Relaxed structures: Fm-3m Co(110) on R-3m B6P(10-11)

6 cells of Co(110) on 2 of B6P(10-11), with [1-1-1] along [1-210]; the film is strained by +0.2% and −1.6% in the plane and +0.7% along its normal. The learned potential PET-MAD placed the film on the substrate, for up to three pairs of terminations. DFT then relaxed up to 6 Å on each side of the interface, with the rest of the substrate held and the rest of the film rigid, and the same atoms of each slab alone.

The strained slab of Fm-3m Co(110) alone (Co60), relaxed in r2SCAN+rVV10:
60
Lattice="-3.4073 4.905 0 -7.0609 -4.905 0 0 0 25.6" pbc="T T F"
Co -7.145 -4.197 7.333
Co -3.615 -1.744 7.333
Co -5.927 -0.927 7.333
Co -8.24 -0.109 7.333
Co -2.397 1.526 7.333
Co -4.709 2.343 7.333
Co -5.379 -2.971 8.411
Co -7.691 -2.153 8.411
Co -1.848 -0.518 8.411
Co -4.161 0.299 8.411
Co -6.474 1.117 8.411
Co -2.943 3.569 8.411
Co -7.144 -4.197 9.68
Co -3.614 -1.744 9.68
Co -5.926 -0.927 9.68
Co -8.239 -0.109 9.68
Co -2.396 1.526 9.68
Co -4.708 2.343 9.68
Co -5.379 -2.971 10.92
Co -7.692 -2.153 10.92
Co -1.849 -0.518 10.92
Co -4.161 0.299 10.92
Co -6.474 1.117 10.92
Co -2.943 3.569 10.92
Co -7.144 -4.197 12.175
Co -3.614 -1.744 12.175
Co -5.926 -0.927 12.175
Co -8.239 -0.109 12.175
Co -2.396 1.526 12.175
Co -4.708 2.343 12.175
Co -5.379 -2.97 13.424
Co -7.692 -2.153 13.424
Co -1.849 -0.518 13.424
Co -4.161 0.299 13.424
Co -6.474 1.117 13.424
Co -2.943 3.569 13.424
Co -7.144 -4.197 14.671
Co -3.614 -1.744 14.671
Co -5.926 -0.927 14.671
Co -8.239 -0.109 14.671
Co -2.396 1.526 14.671
Co -4.708 2.343 14.671
Co -5.379 -2.97 15.918
Co -7.692 -2.153 15.918
Co -1.849 -0.518 15.918
Co -4.161 0.299 15.918
Co -6.474 1.117 15.918
Co -2.943 3.569 15.918
Co -7.144 -4.197 17.166
Co -3.614 -1.744 17.166
Co -5.926 -0.927 17.166
Co -8.239 -0.109 17.166
Co -2.396 1.526 17.166
Co -4.708 2.343 17.166
Co -5.379 -2.97 18.413
Co -7.692 -2.153 18.413
Co -1.849 -0.518 18.413
Co -4.161 0.299 18.413
Co -6.474 1.117 18.413
Co -2.943 3.569 18.413
